Relaxed structures: MgHg4Se5

Films of MgHg4Se5 with (100) faces were cut to different thicknesses. Each has the bulk's composition, and bare surfaces. Indices refer to the conventional cell of the ordered crystal (I-4m2). On the cubic axes of the simpler crystal in which Mg and Hg aren't told apart, (100) is of the type {110}. The in-plane lattice was held at the bulk's, and all atoms relaxed.

The (100) surface of MgHg4Se5 (I-4m2), 4.3 Å film, relaxed in r2SCAN (VASP):
20
Lattice="4.3611 0 0 0 30.4535 0 0 0 15.1706" pbc="T T F"
Se 0 14.002 6.103
Se 0 7.886 6.298
Se 0 19.981 6.284
Se 0 26.258 6.292
Se 0 1.518 6.448
Mg 2.181 14.908 7.018
Hg 2.181 9.009 7.247
Hg 2.181 21.093 7.247
Hg 2.181 2.67 7.343
Hg 2.181 27.33 7.31
Hg 0 17.897 7.827
Hg 0 5.866 7.924
Hg 0 12.103 7.86
Hg 0 24.236 7.924
Mg 0 30.135 8.152
Se 2.181 16.744 8.723
Se 2.181 4.754 8.887
Se 2.181 11.031 8.878
Se 2.181 23.113 8.872
Se 2.181 29.229 9.067

The (100) surface of MgHg4Se5 (I-4m2), 4.3 Å film, relaxed in PBEsol (VASP):
20
Lattice="4.3412 0 0 0 30.1699 0 0 0 15.1706" pbc="T T F"
Se 0 13.947 6.024
Se 0 1.44 6.315
Se 0 19.669 6.332
Se 0 26.138 6.322
Se 0 7.819 6.43
Mg 2.171 14.784 7.041
Hg 2.171 2.556 7.238
Hg 2.171 20.82 7.219
Hg 2.171 8.957 7.332
Hg 2.171 27.176 7.362
Hg 0 12.091 7.808
Hg 0 24.042 7.838
Hg 0 17.641 7.933
Hg 0 5.735 7.951
Mg 0 29.869 8.13
Se 2.171 22.904 8.741
Se 2.171 4.584 8.839
Se 2.171 11.054 8.848
Se 2.171 16.525 8.856
Se 2.171 29.032 9.146

The (100) surface of MgHg4Se5 (I-4m2), 6.5 Å film, relaxed in r2SCAN (VASP):
30
Lattice="4.3611 0 0 0 30.4535 0 0 0 17.3412" pbc="T T F"
Se 0 7.736 6.31
Se 0 13.864 6.269
Se 0 19.665 6.316
Se 0 25.884 6.31
Se 0 1.443 6.425
Mg 2.181 14.976 6.844
Hg 2.181 9.023 6.943
Hg 2.181 27.164 6.946
Hg 2.181 2.739 7.02
Hg 2.181 20.947 6.955
Mg 0 0.169 8.671
Se 2.181 4.812 8.671
Hg 0 6.482 8.671
Se 2.181 11.024 8.671
Hg 0 12.696 8.671
Se 2.181 16.74 8.671
Hg 0 18.39 8.671
Se 2.181 22.959 8.671
Hg 0 24.629 8.671
Se 2.181 29.177 8.671
Hg 2.181 2.739 10.322
Hg 2.181 9.023 10.398
Hg 2.181 20.947 10.386
Hg 2.181 27.164 10.395
Mg 2.181 14.976 10.497
Se 0 1.443 10.917
Se 0 7.736 11.031
Se 0 19.665 11.025
Se 0 25.884 11.031
Se 0 13.864 11.072

The (100) surface of MgHg4Se5 (I-4m2), 6.5 Å film, relaxed in PBEsol (VASP):
30
Lattice="4.3412 0 0 0 30.1699 0 0 0 17.3412" pbc="T T F"
Se 0 7.666 6.33
Se 0 13.701 6.265
Se 0 19.487 6.325
Se 0 25.632 6.324
Se 0 1.441 6.409
Mg 2.171 14.828 6.869
Hg 2.171 2.709 7.037
Hg 2.171 8.94 6.971
Hg 2.171 20.753 6.971
Hg 2.171 26.897 6.966
Mg 0 0.19 8.671
Se 2.171 4.774 8.671
Hg 0 6.412 8.671
Se 2.171 10.942 8.671
Hg 0 12.589 8.671
Se 2.171 16.622 8.671
Hg 0 18.237 8.671
Se 2.171 22.753 8.671
Hg 0 24.389 8.671
Se 2.171 28.901 8.671
Hg 2.171 2.709 10.304
Hg 2.171 8.94 10.37
Hg 2.171 20.753 10.37
Hg 2.171 26.897 10.376
Mg 2.171 14.828 10.473
Se 0 1.441 10.932
Se 0 7.666 11.011
Se 0 19.487 11.016
Se 0 25.632 11.018
Se 0 13.701 11.076

The (100) surface of MgHg4Se5 (I-4m2), 8.7 Å film, relaxed in r2SCAN (VASP):
40
Lattice="4.3611 0 0 0 30.4535 0 0 0 19.5118" pbc="T T F"
Se 0 7.823 6.213
Se 0 26.046 6.196
Se 0 1.47 6.276
Se 0 13.977 6.294
Se 0 19.824 6.36
Hg 2.181 2.643 7.079
Hg 2.181 27.217 7.099
Hg 2.181 8.965 7.16
Mg 2.181 14.902 7.16
Hg 2.181 21.014 7.248
Hg 0 6.054 8.104
Hg 0 24.344 8.155
Hg 0 12.279 8.281
Mg 0 0.056 8.397
Hg 0 18.22 8.405
Se 2.181 4.668 8.757
Se 2.181 29.184 8.79
Se 2.181 10.879 8.91
Se 2.181 16.741 8.909
Se 2.181 23.002 8.912
Se 0 1.514 10.603
Se 0 7.775 10.599
Se 0 26.106 10.602
Se 0 13.957 10.722
Se 0 19.895 10.755
Hg 2.181 2.993 11.107
Mg 2.181 15.283 11.115
Hg 2.181 27.506 11.23
Hg 2.181 9.118 11.357
Hg 2.181 21.281 11.408
Hg 0 5.788 12.263
Hg 0 11.99 12.413
Hg 0 17.87 12.432
Hg 0 24.192 12.351
Mg 0 30.129 12.352
Se 2.181 4.597 13.151
Se 2.181 16.697 13.236
Se 2.181 29.204 13.217
Se 2.181 10.819 13.315
Se 2.181 23.05 13.299

The (100) surface of MgHg4Se5 (I-4m2), 8.7 Å film, relaxed in PBEsol (VASP):
40
Lattice="4.3412 0 0 0 30.1699 0 0 0 19.5118" pbc="T T F"
Se 0 7.705 6.228
Se 0 1.466 6.258
Se 0 13.804 6.296
Se 0 25.782 6.26
Se 0 19.631 6.367
Hg 2.171 2.619 7.08
Hg 2.171 8.85 7.125
Hg 2.171 26.95 7.126
Mg 2.171 14.737 7.203
Hg 2.171 20.808 7.227
Hg 0 6.056 8.23
Hg 0 12.19 8.333
Hg 0 24.175 8.299
Mg 0 0.084 8.403
Hg 0 18.095 8.463
Se 2.171 4.619 8.757
Se 2.171 28.906 8.821
Se 2.171 10.754 8.877
Se 2.171 16.616 8.914
Se 2.171 22.766 8.916
Se 0 1.531 10.598
Se 0 7.681 10.596
Se 0 25.839 10.635
Se 0 13.821 10.691
Se 0 19.704 10.755
Hg 2.171 3.01 11.049
Mg 2.171 15.169 11.109
Hg 2.171 9.09 11.213
Hg 2.171 27.275 11.178
Hg 2.171 21.141 11.282
Hg 0 5.723 12.285
Mg 0 29.822 12.309
Hg 0 11.865 12.385
Hg 0 17.704 12.432
Hg 0 23.935 12.386
Se 2.171 4.546 13.144
Se 2.171 28.889 13.216
Se 2.171 10.697 13.251
Se 2.171 16.551 13.254
Se 2.171 22.79 13.283
